Relaxed structures from a DFT study of CH2N adsorbed on Ni-terminated δ-Ni2Si(100) (axes b < a < c)

They can include metastable forms and reference structures, such as a clean host or a free molecule. Learned potentials proposed many of the starting structures, and made any amorphous part.

A slab (CH2NNi48Si24), relaxed in rev-vdW-DF2 with the first 32 atoms held:
76
Lattice="10.2355 0 0 -0.551 10.2207 0 0 0 22.5" pbc="T T F"
Ni 0.311 1.679 6
Ni 7.85 4.234 6
Ni 5.154 6.789 6
Ni 2.457 9.344 6
Ni 4.737 0.949 6.646
Ni 2.041 3.504 6.646
Ni 9.58 6.059 6.646
Ni 6.883 8.614 6.646
Si 9.008 0.055 6.872
Si 6.311 2.61 6.872
Si 3.615 5.165 6.872
Si 0.918 7.72 6.872
Si 2.542 1.332 7.232
Si -0.155 3.887 7.232
Si 7.384 6.443 7.232
Si 4.687 8.998 7.232
Ni 8.507 2.226 7.459
Ni 5.81 4.782 7.459
Ni 3.114 7.337 7.459
Ni 0.417 9.892 7.459
Ni 6.777 0.401 8.104
Ni 4.081 2.956 8.104
Ni 1.384 5.511 8.104
Ni 8.923 8.067 8.104
Ni 0.762 2.154 8.508
Ni 8.3 4.709 8.508
Ni 5.604 7.264 8.508
Ni 2.907 9.819 8.508
Ni 9.268 0.329 9.154
Ni 6.571 2.884 9.154
Ni 3.874 5.439 9.154
Ni 1.178 7.994 9.154
Si 5 1.217 9.334
Si 9.835 6.334 9.319
Si 2.31 3.782 9.372
Si 7.134 8.89 9.351
Si 8.753 2.467 9.78
Si 6.029 5.027 9.791
Si 3.354 7.591 9.75
Si 0.639 10.15 9.784
Ni 2.778 1.579 9.928
Ni 0.108 4.16 9.923
Ni 7.607 6.687 9.93
Ni 4.919 9.24 9.935
Ni 7.212 0.837 10.534
Ni 4.516 3.358 10.529
Ni 9.306 8.536 10.524
Ni 1.912 6.002 10.633
Ni 0.396 1.786 11.043
Ni 7.902 4.246 11.016
Ni 2.466 9.322 11.05
Ni 5.058 6.774 11.096
Ni 9.519 6.023 11.536
Ni 4.697 0.901 11.552
Ni 2.045 3.565 11.627
Ni 6.799 8.543 11.579
Si 0.774 7.705 12.062
Ni 8.513 2.171 12.209
Si 6.276 2.49 12.235
Ni 5.813 4.696 12.186
Ni 0.349 9.916 12.205
Si 2.518 1.338 12.257
Si -0.188 3.894 12.255
Si 7.319 6.401 12.262
Si 4.625 8.996 12.27
Si 8.338 10.163 12.275
Si 3.608 5.074 12.389
Ni 3.008 7.435 12.521
Ni 6.718 0.342 12.895
Ni 4.093 2.87 12.879
Ni 8.853 7.999 12.876
Ni 1.163 5.601 13.011
N 2.881 5.924 13.806
C 3.417 6.958 14.492
H 4.501 6.978 14.666
H 2.782 7.509 15.194

A slab (CH2NNi48Si24), relaxed in rev-vdW-DF2 with the first 32 atoms held:
76
Lattice="10.2355 0 0 -0.551 10.2207 0 0 0 22.5" pbc="T T F"
Ni 0.311 1.679 6
Ni 7.85 4.234 6
Ni 5.154 6.789 6
Ni 2.457 9.344 6
Ni 4.737 0.949 6.646
Ni 2.041 3.504 6.646
Ni 9.58 6.059 6.646
Ni 6.883 8.614 6.646
Si 9.008 0.055 6.872
Si 6.311 2.61 6.872
Si 3.615 5.165 6.872
Si 0.918 7.72 6.872
Si 2.542 1.332 7.232
Si -0.155 3.887 7.232
Si 7.384 6.443 7.232
Si 4.687 8.998 7.232
Ni 8.507 2.226 7.459
Ni 5.81 4.782 7.459
Ni 3.114 7.337 7.459
Ni 0.417 9.892 7.459
Ni 6.777 0.401 8.104
Ni 4.081 2.956 8.104
Ni 1.384 5.511 8.104
Ni 8.923 8.067 8.104
Ni 0.762 2.154 8.508
Ni 8.3 4.709 8.508
Ni 5.604 7.264 8.508
Ni 2.907 9.819 8.508
Ni 9.268 0.329 9.154
Ni 6.571 2.884 9.154
Ni 3.874 5.439 9.154
Ni 1.178 7.994 9.154
Si 4.999 1.22 9.348
Si 2.298 3.777 9.329
Si 9.838 6.331 9.328
Si 7.139 8.89 9.348
Si 8.728 2.46 9.779
Si 6.045 5.013 9.79
Si 3.339 7.575 9.786
Si 0.636 10.139 9.79
Ni 2.777 1.578 9.914
Ni 0.084 4.14 9.935
Ni 7.617 6.69 9.914
Ni 4.912 9.235 9.927
Ni 7.169 0.814 10.52
Ni 4.492 3.395 10.536
Ni 9.339 8.502 10.536
Ni 1.809 5.96 10.557
Ni 5.191 6.811 11.045
Ni 2.476 9.383 11.045
Ni 0.353 1.75 11.065
Ni 7.919 4.28 11.065
Ni 4.696 0.92 11.578
Ni 2.008 3.526 11.556
Ni 9.603 6.029 11.555
Ni 6.857 8.571 11.578
Si 2.506 1.343 12.237
Ni 8.424 2.139 12.163
Ni 5.806 4.734 12.216
Si 3.582 5.109 12.209
Si 7.396 6.407 12.237
Ni 3.088 7.31 12.218
Si 0.863 7.685 12.209
Ni 0.37 9.886 12.215
Si 6.215 2.515 12.311
Si 9.99 3.793 12.263
Si 4.66 8.969 12.251
Si 8.367 10.175 12.31
Ni 6.717 0.338 12.902
Ni 4.025 2.933 12.892
Ni 8.902 8.01 12.892
Ni 1.399 5.528 12.985
N 0.264 4.335 13.908
C -0.074 3.986 15.092
H 9.412 3.2 15.26
H 0.379 4.469 15.966

A slab (CH2NNi48Si24), relaxed in rev-vdW-DF2 with the first 32 atoms held:
76
Lattice="10.2355 0 0 -0.551 10.2207 0 0 0 22.5" pbc="T T F"
Ni 0.311 1.679 6
Ni 7.85 4.234 6
Ni 5.154 6.789 6
Ni 2.457 9.344 6
Ni 4.737 0.949 6.646
Ni 2.041 3.504 6.646
Ni 9.58 6.059 6.646
Ni 6.883 8.614 6.646
Si 9.008 0.055 6.872
Si 6.311 2.61 6.872
Si 3.615 5.165 6.872
Si 0.918 7.72 6.872
Si 2.542 1.332 7.232
Si -0.155 3.887 7.232
Si 7.384 6.443 7.232
Si 4.687 8.998 7.232
Ni 8.507 2.226 7.459
Ni 5.81 4.782 7.459
Ni 3.114 7.337 7.459
Ni 0.417 9.892 7.459
Ni 6.777 0.401 8.104
Ni 4.081 2.956 8.104
Ni 1.384 5.511 8.104
Ni 8.923 8.067 8.104
Ni 0.762 2.154 8.508
Ni 8.3 4.709 8.508
Ni 5.604 7.264 8.508
Ni 2.907 9.819 8.508
Ni 9.268 0.329 9.154
Ni 6.571 2.884 9.154
Ni 3.874 5.439 9.154
Ni 1.178 7.994 9.154
Si 5.001 1.214 9.338
Si 9.833 6.333 9.317
Si 7.134 8.889 9.348
Si 2.309 3.78 9.366
Si 8.751 2.464 9.781
Si 6.026 5.028 9.794
Si 3.346 7.586 9.766
Si 0.64 10.155 9.782
Ni 2.782 1.58 9.923
Ni 0.1 4.153 9.927
Ni 7.606 6.685 9.932
Ni 4.921 9.234 9.937
Ni 7.21 0.835 10.536
Ni 4.52 3.353 10.526
Ni 9.306 8.54 10.52
Ni 1.874 5.979 10.604
Ni 0.406 1.798 11.042
Ni 7.899 4.245 11.022
Ni 2.475 9.342 11.043
Ni 5.052 6.78 11.114
Ni 9.527 6.024 11.535
Ni 4.707 0.898 11.559
Ni 2.056 3.575 11.614
Ni 6.812 8.544 11.577
Si 0.783 7.725 12.021
Ni 8.523 2.168 12.205
Si 6.286 2.496 12.239
Ni 5.81 4.699 12.187
Ni 0.356 9.93 12.206
Si 2.527 1.348 12.252
Si -0.182 3.898 12.268
Si 7.33 6.398 12.264
Si 4.639 8.98 12.278
Si 8.343 10.159 12.274
Si 3.612 5.096 12.413
Ni 2.988 7.442 12.492
Ni 6.726 0.341 12.897
Ni 4.099 2.879 12.875
Ni 8.869 7.997 12.872
Ni 1.173 5.613 13.002
N 2.924 6.027 13.786
C 2.122 5.743 14.831
H 2.196 4.763 15.316
H 1.717 6.571 15.421

A slab (CH2NNi48Si24), relaxed in rev-vdW-DF2 with the first 32 atoms held:
76
Lattice="10.2355 0 0 -0.551 10.2207 0 0 0 22.5" pbc="T T F"
Ni 0.311 1.679 6
Ni 7.85 4.234 6
Ni 5.154 6.789 6
Ni 2.457 9.344 6
Ni 4.737 0.949 6.646
Ni 2.041 3.504 6.646
Ni 9.58 6.059 6.646
Ni 6.883 8.614 6.646
Si 9.008 0.055 6.872
Si 6.311 2.61 6.872
Si 3.615 5.165 6.872
Si 0.918 7.72 6.872
Si 2.542 1.332 7.232
Si -0.155 3.887 7.232
Si 7.384 6.443 7.232
Si 4.687 8.998 7.232
Ni 8.507 2.226 7.459
Ni 5.81 4.782 7.459
Ni 3.114 7.337 7.459
Ni 0.417 9.892 7.459
Ni 6.777 0.401 8.104
Ni 4.081 2.956 8.104
Ni 1.384 5.511 8.104
Ni 8.923 8.067 8.104
Ni 0.762 2.154 8.508
Ni 8.3 4.709 8.508
Ni 5.604 7.264 8.508
Ni 2.907 9.819 8.508
Ni 9.268 0.329 9.154
Ni 6.571 2.884 9.154
Ni 3.874 5.439 9.154
Ni 1.178 7.994 9.154
Si 4.991 1.221 9.315
Si 2.3 3.774 9.319
Si 9.837 6.335 9.342
Si 7.143 8.885 9.344
Si 8.743 2.458 9.79
Si 6.031 5.019 9.797
Si 3.331 7.581 9.795
Si 0.638 10.126 9.78
Ni 2.774 1.58 9.948
Ni 0.077 4.137 9.904
Ni 7.609 6.681 9.919
Ni 4.92 9.243 9.908
Ni 7.198 0.833 10.535
Ni 1.796 5.949 10.539
Ni 9.315 8.484 10.522
Ni 4.499 3.394 10.562
Ni 7.886 4.254 11.044
Ni 5.175 6.829 11.045
Ni 0.385 1.73 11.066
Ni 2.493 9.413 11.078
Ni 4.708 0.967 11.529
Ni 2.069 3.48 11.532
Ni 9.547 6.019 11.566
Ni 6.842 8.583 11.574
Ni 8.51 2.179 12.218
Si 6.287 2.559 12.18
Si -0.136 3.855 12.224
Ni 5.785 4.758 12.232
Si 7.356 6.415 12.245
Ni 3.073 7.315 12.218
Si 4.648 9.008 12.228
Ni 0.335 9.817 12.166
Si 2.459 1.238 12.326
Si 3.56 5.109 12.295
Si 0.833 7.628 12.28
Si 8.357 10.176 12.305
Ni 6.72 0.38 12.882
Ni 1.35 5.463 12.886
Ni 8.867 8 12.898
Ni 4.117 2.946 12.974
N 3.048 1.627 13.928
C 2.981 2.71 14.704
H 2.12 3.402 14.668
H 3.593 2.74 15.614

A slab (CH2NNi48Si24), relaxed in rev-vdW-DF2 with the first 32 atoms held:
76
Lattice="10.2355 0 0 -0.551 10.2207 0 0 0 22.5" pbc="T T F"
Ni 0.311 1.679 6
Ni 7.85 4.234 6
Ni 5.154 6.789 6
Ni 2.457 9.344 6
Ni 4.737 0.949 6.646
Ni 2.041 3.504 6.646
Ni 9.58 6.059 6.646
Ni 6.883 8.614 6.646
Si 9.008 0.055 6.872
Si 6.311 2.61 6.872
Si 3.615 5.165 6.872
Si 0.918 7.72 6.872
Si 2.542 1.332 7.232
Si -0.155 3.887 7.232
Si 7.384 6.443 7.232
Si 4.687 8.998 7.232
Ni 8.507 2.226 7.459
Ni 5.81 4.782 7.459
Ni 3.114 7.337 7.459
Ni 0.417 9.892 7.459
Ni 6.777 0.401 8.104
Ni 4.081 2.956 8.104
Ni 1.384 5.511 8.104
Ni 8.923 8.067 8.104
Ni 0.762 2.154 8.508
Ni 8.3 4.709 8.508
Ni 5.604 7.264 8.508
Ni 2.907 9.819 8.508
Ni 9.268 0.329 9.154
Ni 6.571 2.884 9.154
Ni 3.874 5.439 9.154
Ni 1.178 7.994 9.154
Si 2.285 3.762 9.193
Si 5.004 1.215 9.38
Si 9.832 6.34 9.381
Si 7.144 8.89 9.354
Si 8.722 2.461 9.802
Si 6.047 5.019 9.779
Si 3.338 7.586 9.779
Si 0.64 10.119 9.802
Ni 2.777 1.567 9.897
Ni 0.067 4.134 9.897
Ni 7.621 6.694 9.94
Ni 4.926 9.247 9.94
Ni 7.183 0.841 10.544
Ni 9.341 8.495 10.544
Ni 4.54 3.348 10.563
Ni 1.751 5.991 10.564
Ni 7.907 4.307 11.025
Ni 5.221 6.86 11.04
Ni 2.527 9.404 11.026
Ni 0.305 1.672 11.101
Ni 2.012 3.473 11.353
Ni 4.666 0.978 11.642
Ni 9.613 5.989 11.643
Ni 6.888 8.619 11.587
Si 3.642 5.194 11.804
Si 2.474 1.331 12.221
Ni 8.405 2.231 12.229
Si -0.152 3.819 12.222
Ni 5.821 4.76 12.223
Ni 3.092 7.346 12.224
Ni 0.427 9.79 12.229
Si 8.974 0.019 12.29
Si 7.397 6.443 12.27
Si 4.687 9.01 12.27
Si 6.135 2.542 12.402
Si 0.86 7.54 12.403
Ni 6.748 0.377 12.913
Ni 8.9 8.036 12.913
Ni 3.801 3.13 12.973
Ni 1.573 5.241 12.974
N 2.656 4.152 14.155
C 2.673 4.165 15.431
H 3.361 3.525 16.004
H 2.002 4.817 16.01
